Relaxed structures: R-3m NaLuS2(10-14) on I-42d CuGaSe2(110)

4 cells of NaLuS2(10-14) on 3 of CuGaSe2(110), with [1-210] along [1-10]; the film is strained by +4.6% and +2.4% in the plane and −1.4% along its normal. The learned potential PET-MAD placed the film on the substrate, for up to three pairs of terminations. DFT then relaxed up to 6 Å on each side of the interface, with the rest of the substrate held and the rest of the film rigid, and the same atoms of each slab alone.

The interface (36 Cu, 36 Ga, 28 Lu, 28 Na, 56 S and 72 Se atoms), relaxed in r2SCAN+rVV10:
256
Lattice="4.6083 6.4309 0 -15.7654 6.4309 0 0 0 56" pbc="T T F"
Se -3.401 2.473 7.509
Se -12.375 8.904 7.509
Se -5.584 8.904 7.509
Se -7.937 5.7 7.851
Se -1.146 5.7 7.851
Se -10.12 12.131 7.851
Ga -12.689 6.819 8.429
Ga -5.898 6.819 8.429
Ga 0.893 6.818 8.429
Cu -8.285 3.41 8.455
Cu -1.493 3.41 8.455
Cu -10.468 9.84 8.455
Cu -4.291 3.028 9.651
Cu -13.265 9.459 9.651
Cu -6.474 9.459 9.651
Ga -9.042 6.434 9.848
Ga -2.25 6.434 9.848
Ga 4.541 6.434 9.848
Se 0.098 2.422 9.864
Se -11.276 5.522 9.859
Se -4.485 5.522 9.859
Se 2.306 5.522 9.859
Se -8.877 8.853 9.864
Se -2.086 8.853 9.864
Se -3.354 2.401 11.795
Ga -7.858 3.226 11.819
Ga -1.067 3.226 11.819
Se -7.863 5.647 11.839
Se -1.071 5.647 11.839
Cu -12.377 6.423 11.804
Cu -5.586 6.423 11.804
Cu 1.205 6.423 11.804
Se -12.328 8.832 11.795
Se -5.537 8.832 11.795
Ga -10.041 9.657 11.819
Se -10.045 12.078 11.839
Cu 0 0 13.798
Se 0.021 2.399 13.813
Ga -4.487 3.215 13.798
Ga 2.304 3.215 13.798
Se -11.239 5.639 13.782
Se -4.448 5.639 13.782
Se 2.343 5.639 13.782
Cu -8.974 6.431 13.798
Cu -2.183 6.431 13.798
Se -8.953 8.83 13.813
Se -2.161 8.83 13.813
Ga -6.67 9.646 13.798
Se -3.356 2.424 15.791
Cu -7.883 3.215 15.776
Cu -1.091 3.215 15.776
Se -7.861 5.615 15.76
Se -1.07 5.615 15.76
Ga -12.37 6.431 15.776
Ga -5.579 6.431 15.776
Ga 1.213 6.431 15.776
Se -12.331 8.855 15.791
Se -5.539 8.855 15.791
Cu -10.066 9.646 15.776
Se -10.044 12.045 15.76
Se 0.039 2.424 17.738
Se -8.935 8.855 17.738
Se -2.144 8.855 17.738
Ga 0 0 17.753
Cu -4.487 3.215 17.753
Cu 2.304 3.215 17.753
Se -11.257 5.615 17.769
Se -4.466 5.615 17.769
Se 2.326 5.615 17.769
Ga -8.974 6.431 17.753
Ga -2.183 6.431 17.753
Cu -6.67 9.646 17.753
Se -3.374 2.399 19.716
Ga -7.883 3.215 19.731
Ga -1.091 3.215 19.731
Se -7.843 5.639 19.747
Se -1.052 5.639 19.747
Cu -12.37 6.431 19.731
Cu -5.579 6.431 19.731
Cu 1.213 6.431 19.731
Se -12.348 8.83 19.716
Se -5.557 8.83 19.716
Ga -10.066 9.646 19.731
Se -10.026 12.07 19.747
Cu 0 0 21.709
Se 0.021 2.399 21.724
Ga -4.487 3.215 21.709
Ga 2.304 3.215 21.709
Se -11.239 5.639 21.694
Se -4.448 5.639 21.694
Se 2.343 5.639 21.694
Cu -8.974 6.431 21.709
Cu -2.183 6.431 21.709
Se -8.953 8.83 21.724
Se -2.161 8.83 21.724
Ga -6.67 9.646 21.709
Se -3.356 2.424 23.702
Cu -7.883 3.215 23.687
Cu -1.091 3.215 23.687
Se -7.861 5.615 23.672
Se -1.07 5.615 23.672
Ga -12.37 6.431 23.687
Ga -5.579 6.431 23.687
Ga 1.213 6.431 23.687
Se -12.331 8.855 23.702
Se -5.539 8.855 23.702
Cu -10.066 9.646 23.687
Se -10.044 12.045 23.672
Se -4.402 5.534 25.601
Se -11.236 5.595 25.613
Ga -9.001 6.46 25.617
Se -2.067 8.835 25.579
Se -8.902 8.852 25.565
Cu -6.688 9.664 25.614
Se 0.01 2.444 25.683
Cu 2.297 3.227 25.68
Se 2.299 5.64 25.717
Ga -2.144 6.411 25.732
Ga -11.142 12.846 25.711
Cu -4.384 3.121 25.824
Cu -5.731 6.524 27.242
Ga -8.004 3.322 27.35
Se -12.181 8.704 27.498
Se -7.911 5.692 27.605
Cu -12.236 6.322 27.643
Se -5.599 8.866 27.561
Ga -9.934 9.584 27.602
Se -9.88 11.99 27.632
Ga -1.124 3.251 27.694
Cu 1.12 6.447 27.673
Se -3.412 2.416 27.938
Se -1.139 5.681 27.902
Se -4.787 5.929 29.333
Se 0.302 2.193 29.385
Se 2.534 5.54 29.431
Se -2.358 8.967 29.364
Ga -13.226 9.599 29.429
Se -8.781 8.701 29.533
Ga -4.842 3.619 29.625
Se -11.134 5.648 29.608
Ga -6.612 9.757 29.613
Cu -10.9 12.581 29.744
Cu -2.567 6.61 29.824
Cu -8.847 6.276 29.861
S -12.412 8.905 31.572
S -5.79 9.033 31.823
S -10.063 12.089 31.839
S -5.033 3.613 32.029
S -8.053 5.804 31.979
Lu -5.411 6.352 31.99
Na 0.002 7.223 32.025
Lu -3.146 9.572 32.028
Lu 0.731 1.858 32.087
Na -2.235 4.146 32.087
Lu 3.09 5.162 32.054
Na -11.916 6.096 32.142
Na -9.592 9.328 32.073
S -1.847 1.355 32.241
S -2.79 6.908 32.168
S 0.491 4.508 32.257
Lu -8.397 6.047 34.646
S 0.932 1.791 34.725
S -8.078 3.357 34.663
S 3.219 5.001 34.722
S -5.752 6.602 34.665
S -8.794 8.758 34.75
Lu -6.125 9.271 34.708
Na -9.653 11.787 34.74
Lu -1.768 1.278 34.823
Na -5.001 3.609 34.811
Lu 0.551 4.494 34.814
S -11.093 5.537 34.764
Na -2.725 6.836 34.842
Na -11.94 8.587 34.791
S -2.104 3.954 34.9
S 0.206 7.176 34.892
S -1.784 1.289 37.431
S 0.52 4.505 37.431
S -8.515 6.113 37.431
S -6.211 9.328 37.431
Na -7.824 3.196 37.495
Lu -2.156 4.003 37.495
Lu -11.191 5.611 37.495
Na -5.52 6.412 37.495
Lu 0.148 7.218 37.495
Na -14.555 8.02 37.495
Lu -8.886 8.826 37.495
Na -12.251 11.235 37.495
S -4.831 3.501 37.56
S -2.527 6.716 37.56
S -11.562 8.324 37.56
S -9.258 11.539 37.56
Na -1.546 1.131 40.221
Lu -4.912 3.545 40.222
S -2.236 4.047 40.157
Na 0.758 4.346 40.221
S -11.271 5.654 40.157
Na -8.277 5.954 40.221
Lu -2.608 6.76 40.222
S 0.068 7.262 40.157
Lu -11.643 8.368 40.222
S -8.967 8.87 40.157
Na -5.972 9.169 40.221
Lu -9.338 11.583 40.222
S -5.283 6.258 40.287
S -14.318 7.865 40.287
S -2.979 9.473 40.287
S -12.014 11.081 40.287
S -4.993 3.588 42.883
Na -1.998 3.888 42.948
Na -11.033 5.496 42.948
Lu -5.364 6.302 42.948
S -2.688 6.804 42.883
Na 0.306 7.103 42.948
Lu -14.399 7.91 42.948
S -11.723 8.412 42.883
Na -8.729 8.711 42.948
Lu -3.06 9.518 42.948
Lu -12.095 11.125 42.948
S -9.419 11.627 42.883
S -1.309 0.976 43.013
S 0.995 4.192 43.013
S -8.04 5.8 43.013
S -5.736 9.015 43.013
S -5.432 6.355 45.623
S -14.466 7.963 45.623
S -3.127 9.571 45.623
S -12.162 11.179 45.623
Lu -1.357 1.002 45.7
Na -4.766 3.439 45.708
S -1.748 3.717 45.67
Lu 0.947 4.218 45.7
S -10.783 5.324 45.67
Lu -8.087 5.825 45.7
Na -2.462 6.654 45.708
S 0.557 6.932 45.67
Na -11.497 8.262 45.708
S -8.478 8.54 45.67
Lu -5.783 9.041 45.7
Na -9.192 11.478 45.708
Lu -1.912 3.833 48.222
Lu -10.947 5.441 48.222
Lu 0.393 7.049 48.222
Lu -8.642 8.657 48.222
S -1.522 1.121 48.35
S 0.782 4.336 48.35
S -8.253 5.944 48.35
S -5.949 9.159 48.35
Na -5.154 6.156 48.428
Na -14.188 7.764 48.428
Na -2.849 9.372 48.428
Na -11.884 10.98 48.428
S -4.476 3.237 48.509
S -2.172 6.452 48.509
S -11.207 8.06 48.509
S -8.903 11.275 48.509

The strained slab of R-3m NaLuS2(10-14) alone (28 Lu, 28 Na and 56 S atoms), relaxed in r2SCAN+rVV10:
112
Lattice="4.6083 6.4309 0 -15.7654 6.4309 0 0 0 30.24" pbc="T T F"
S -5.377 3.875 6.837
S -3.072 7.09 6.838
S -12.108 8.696 6.839
S -9.804 11.912 6.839
Na -2.409 4.18 6.91
Na -11.45 5.787 6.91
Na -0.108 7.396 6.91
Na -9.143 8.998 6.91
S -1.578 1.151 6.993
S 0.726 4.367 6.993
S -8.308 5.976 6.993
S -6.004 9.191 6.993
Lu 1.094 1.668 7.132
Lu -7.941 3.279 7.132
Lu 3.398 4.884 7.132
Lu -5.635 6.493 7.132
Na -5.069 3.658 9.638
Na -2.766 6.87 9.639
Na -11.801 8.477 9.64
Na -9.498 11.692 9.639
Lu -1.748 1.272 9.651
S 0.936 1.782 9.675
S -8.098 3.391 9.675
S -2.087 3.95 9.724
Lu 0.557 4.488 9.65
S 3.24 4.998 9.675
S -11.122 5.558 9.724
Lu -8.478 6.096 9.65
S -5.793 6.606 9.675
S 0.217 7.166 9.724
S -8.817 8.774 9.724
Lu -6.173 9.311 9.651
S -1.794 1.297 12.332
S 0.511 4.513 12.332
S -8.524 6.12 12.332
S -6.22 9.336 12.332
Na -7.834 3.204 12.396
Lu -2.165 4.011 12.396
Lu -11.2 5.619 12.396
Na -5.53 6.42 12.396
Lu 0.139 7.226 12.396
Na -14.565 8.028 12.396
Lu -8.896 8.834 12.396
Na -12.26 11.243 12.396
S -4.841 3.508 12.462
S -2.537 6.724 12.462
S -11.571 8.332 12.462
S -9.267 11.547 12.462
Na -1.555 1.139 15.122
Lu -4.921 3.553 15.123
S -2.246 4.055 15.058
Na 0.749 4.354 15.122
S -11.28 5.662 15.058
Na -8.286 5.962 15.122
Lu -2.617 6.768 15.123
S 0.059 7.27 15.058
Lu -11.652 8.376 15.123
S -8.976 8.878 15.058
Na -5.982 9.177 15.122
Lu -9.348 11.591 15.123
S -5.293 6.266 15.188
S -14.328 7.873 15.188
S -2.989 9.481 15.188
S -12.023 11.089 15.188
S -5.002 3.596 17.785
Na -2.007 3.896 17.849
Na -11.042 5.503 17.849
Lu -5.373 6.31 17.849
S -2.698 6.812 17.785
Na 0.297 7.111 17.849
Lu -14.408 7.918 17.849
S -11.732 8.42 17.785
Na -8.738 8.719 17.849
Lu -3.069 9.525 17.849
Lu -12.104 11.133 17.849
S -9.428 11.635 17.785
S -1.318 0.984 17.914
S 0.986 4.2 17.914
S -8.049 5.807 17.914
S -5.745 9.023 17.914
S -5.441 6.363 20.524
S -14.476 7.971 20.524
S -3.137 9.579 20.524
S -12.172 11.187 20.524
Lu -1.366 1.01 20.601
Na -4.775 3.447 20.609
S -1.757 3.725 20.571
Lu 0.938 4.226 20.601
S -10.792 5.332 20.571
Lu -8.097 5.833 20.601
Na -2.471 6.662 20.609
S 0.547 6.94 20.571
Na -11.506 8.27 20.609
S -8.488 8.548 20.571
Lu -5.792 9.049 20.601
Na -9.202 11.485 20.609
Lu -1.921 3.841 23.123
Lu -10.956 5.449 23.123
Lu 0.383 7.057 23.123
Lu -8.652 8.665 23.123
S -1.532 1.129 23.251
S 0.773 4.344 23.251
S -8.262 5.952 23.251
Na -5.163 6.164 23.329
Na -14.198 7.772 23.329
S -5.958 9.167 23.251
Na -2.859 9.38 23.329
Na -11.894 10.988 23.329
S -4.486 3.245 23.41
S -2.181 6.46 23.41
S -11.216 8.068 23.41
S -8.912 11.283 23.41
